Relaxed structures: R-3c Al2O3(01-12) on P-31m SrSb2O6(11-20)

2 cells of Al2O3(01-12) on 1 of SrSb2O6(11-20), with [01-1-1] along [0001]; the film is strained by +4.5% and −3.6% in the plane and +0.1% along its normal. The learned potential PET-MAD placed the film on the substrate, for up to three pairs of terminations. DFT then relaxed up to 6 Å on each side of the interface, with the rest of the substrate held and the rest of the film rigid, and the same atoms of each slab alone.

The interface (40 Al, 102 O, 14 Sb and 7 Sr atoms), relaxed in r2SCAN+rVV10:
163
Lattice="5.3474 0 0 0 9.1558 0 0 0 50.4" pbc="T T F"
O 1.588 1.703 7.56
O 1.588 7.448 7.557
O 1.15 4.577 8.142
Sb 2.303 3.039 8.624
Sb 2.304 6.115 8.622
Sr 0.118 9.154 8.573
O 3.579 4.576 8.888
O 3.697 1.841 9.55
O 3.698 7.312 9.549
O 1.461 2.849 10.384
O 1.457 6.308 10.379
O 1.571 -0.001 10.591
Sr 5.216 4.577 11.146
Sb 2.681 1.53 11.247
Sb 2.68 7.623 11.245
O 3.814 9.153 11.849
O 3.788 2.849 12.247
O 3.786 6.303 12.246
O 1.566 1.726 12.9
O 1.566 7.43 12.9
O 1.566 4.578 13.246
Sr 0 0 13.897
Sb 2.674 3.052 13.897
Sb 2.674 6.104 13.897
O 3.781 4.578 14.547
O 3.781 1.726 14.893
O 3.781 7.43 14.893
O 1.566 2.852 15.543
O 1.566 6.303 15.543
O 1.566 0 15.889
Sb 2.674 1.526 16.54
Sr 0 4.578 16.54
Sb 2.674 7.63 16.54
O 3.781 0 17.19
O 3.781 2.852 17.536
O 3.781 6.303 17.536
O 1.566 1.726 18.186
O 1.566 7.43 18.186
O 1.566 4.578 18.532
Sr 0 0 19.183
Sb 2.674 3.052 19.183
Sb 2.674 6.104 19.183
O 3.781 4.578 19.833
O 3.719 1.672 20.145
O 3.701 7.555 20.061
O 1.573 2.853 20.864
O 1.584 6.333 20.855
O 1.484 0.05 21.367
Sb 2.711 7.693 21.758
Sb 2.703 1.564 21.864
Sr 0.173 4.524 22.005
O 3.838 0.025 22.41
O 4.008 6.391 22.483
O 3.89 2.822 22.702
O 1.905 7.392 23.57
O 1.803 1.8 23.7
O 1.863 4.669 24.178
Sb 3.238 6.063 24.228
Sr 0.116 9.118 24.313
O 4.401 4.537 24.443
Sb 3.103 3.07 24.565
O 4.418 7.07 25.266
O 4.325 1.849 25.401
O 2.562 3.366 26.509
O 5.252 4.063 26.931
O 2.539 7.918 26.86
O 5.312 8.774 26.906
Al 4.476 2.492 27.105
Al 4.312 7.263 27.056
Al 1.55 4.721 27.226
Al 1.68 0.177 27.392
O 3.176 5.701 27.712
O 0.548 6.235 27.78
O 3.242 1.162 27.861
O 0.673 1.681 27.873
Al 4.662 4.856 28.49
Al 2.086 7.064 28.525
Al 4.761 0.232 28.602
Al 2.159 2.494 28.665
O 3.915 3.23 28.936
O 3.95 7.798 28.947
O 1.379 4.083 28.96
O 1.285 8.654 29.044
O 4.855 5.504 30.241
O 4.856 0.946 30.289
O 2.194 1.788 30.328
O 2.19 6.378 30.264
Al 1.357 4.799 30.63
Al 4.028 7.094 30.633
Al 1.365 0.204 30.697
Al 4.045 2.539 30.657
O 0.223 3.388 31.352
O 2.897 3.933 31.366
O 0.211 7.957 31.376
O 2.896 8.503 31.374
Al 4.426 0.215 32.067
Al 1.753 2.52 32.066
Al 4.426 4.793 32.067
Al 1.753 7.098 32.066
O 0.926 0.93 32.424
O 3.6 1.806 32.423
O 0.926 5.508 32.424
O 3.6 6.383 32.423
O 1.83 3.22 33.771
O 4.5 4.094 33.77
O 1.83 7.798 33.771
O 4.5 8.672 33.77
Al 1.001 0.231 34.129
Al 3.673 2.505 34.128
Al 1.001 4.809 34.129
Al 3.673 7.083 34.128
O 2.529 1.094 34.835
O 5.204 1.642 34.833
O 2.529 5.672 34.835
O 5.204 6.22 34.833
Al 4.058 0.231 35.541
Al 1.384 2.505 35.542
Al 4.058 4.809 35.541
Al 1.384 7.082 35.542
O 3.232 3.219 35.899
O 0.558 4.095 35.898
O 3.232 7.796 35.899
O 0.558 8.672 35.898
O 4.135 0.931 37.246
O 1.458 1.805 37.245
O 4.135 5.509 37.246
O 1.458 6.383 37.245
Al 0.63 0.216 37.602
Al 3.307 2.52 37.604
Al 0.63 4.794 37.602
Al 3.307 7.098 37.604
O 4.834 3.383 38.31
O 2.162 3.931 38.308
O 4.834 7.961 38.31
O 2.162 8.509 38.308
Al 3.695 0.213 39.014
Al 1.021 2.523 39.013
Al 3.695 4.791 39.014
Al 1.021 7.101 39.013
O 0.192 0.941 39.396
O 2.865 1.795 39.396
O 0.192 5.519 39.396
O 2.865 6.373 39.396
O 1.086 3.237 40.682
O 3.758 4.078 40.682
O 1.086 7.815 40.682
O 3.758 8.655 40.682
Al 0.289 0.259 41.122
Al 2.963 2.479 41.121
Al 0.289 4.837 41.122
Al 2.963 7.057 41.121
O 1.8 1.113 41.887
O 4.473 1.622 41.887
O 1.8 5.691 41.887
O 4.473 6.2 41.887
Al 3.412 0.094 42.418
Al 0.74 2.643 42.419
Al 3.412 4.672 42.418
Al 0.74 7.221 42.419
O 2.437 3.26 42.828
O 5.111 4.054 42.827
O 2.437 7.838 42.828
O 5.111 8.632 42.827

The strained slab of R-3c Al2O3(01-12) alone (40 Al and 60 O atoms), relaxed in r2SCAN+rVV10:
100
Lattice="5.3474 0 0 0 9.1558 0 0 0 30.24" pbc="T T F"
O 2.624 3.27 7.133
O 5.297 4.066 7.133
O 2.624 7.848 7.134
O 5.298 8.643 7.134
Al 1.65 0.105 7.539
Al 4.324 2.653 7.539
Al 1.65 4.683 7.539
Al 4.324 7.23 7.539
O 3.262 1.124 8.077
O 0.589 1.634 8.077
O 3.262 5.701 8.077
O 0.589 6.212 8.077
Al 4.776 0.267 8.835
Al 2.103 2.491 8.835
Al 4.777 4.845 8.835
Al 2.103 7.069 8.835
O 3.981 3.246 9.274
O 1.308 4.089 9.275
O 3.981 7.824 9.275
O 1.308 8.666 9.275
O 4.871 0.95 10.557
O 2.197 1.807 10.557
O 4.871 5.528 10.557
O 2.197 6.385 10.557
Al 1.369 0.223 10.944
Al 4.043 2.534 10.944
Al 1.369 4.801 10.945
Al 4.044 7.112 10.945
O 0.226 3.395 11.655
O 2.9 3.94 11.654
O 0.226 7.973 11.655
O 2.9 8.518 11.654
Al 4.432 0.226 12.348
Al 1.759 2.531 12.347
Al 4.432 4.804 12.348
Al 1.759 7.109 12.347
O 0.932 0.941 12.705
O 3.606 1.816 12.704
O 0.932 5.518 12.705
O 3.606 6.394 12.704
O 1.836 3.231 14.052
O 4.506 4.105 14.051
O 1.836 7.809 14.052
O 4.506 8.682 14.051
Al 1.007 0.242 14.41
Al 3.679 2.516 14.409
Al 1.007 4.82 14.41
Al 3.679 7.093 14.409
O 2.535 1.105 15.116
O 5.21 1.653 15.114
O 2.535 5.683 15.116
O 5.21 6.231 15.114
Al 4.064 0.242 15.822
Al 1.39 2.515 15.823
Al 4.064 4.82 15.822
Al 1.39 7.093 15.823
O 3.238 3.229 16.18
O 0.564 4.105 16.179
O 3.238 7.807 16.18
O 0.564 8.683 16.179
O 4.141 0.942 17.527
O 1.464 1.816 17.526
O 4.141 5.52 17.527
O 1.464 6.394 17.526
Al 0.637 0.227 17.884
Al 3.313 2.531 17.885
Al 0.637 4.804 17.884
Al 3.313 7.109 17.885
O 4.84 3.394 18.591
O 2.168 3.942 18.589
O 4.84 7.972 18.591
O 2.168 8.52 18.589
Al 3.701 0.224 19.295
Al 1.027 2.534 19.295
Al 3.701 4.802 19.295
Al 1.027 7.112 19.295
O 0.198 0.952 19.677
O 2.871 1.806 19.677
O 0.198 5.53 19.677
O 2.871 6.384 19.677
O 1.092 3.248 20.963
O 3.764 4.088 20.963
O 1.092 7.826 20.963
O 3.764 8.666 20.963
Al 0.295 0.27 21.403
Al 2.969 2.49 21.402
Al 0.295 4.848 21.403
Al 2.969 7.067 21.402
O 1.806 1.124 22.168
O 4.479 1.633 22.168
O 1.806 5.702 22.168
O 4.479 6.211 22.168
Al 3.418 0.105 22.699
Al 0.746 2.654 22.7
Al 3.418 4.683 22.699
Al 0.746 7.231 22.7
O 2.443 3.271 23.109
O 5.117 4.065 23.108
O 2.443 7.849 23.109
O 5.117 8.643 23.108
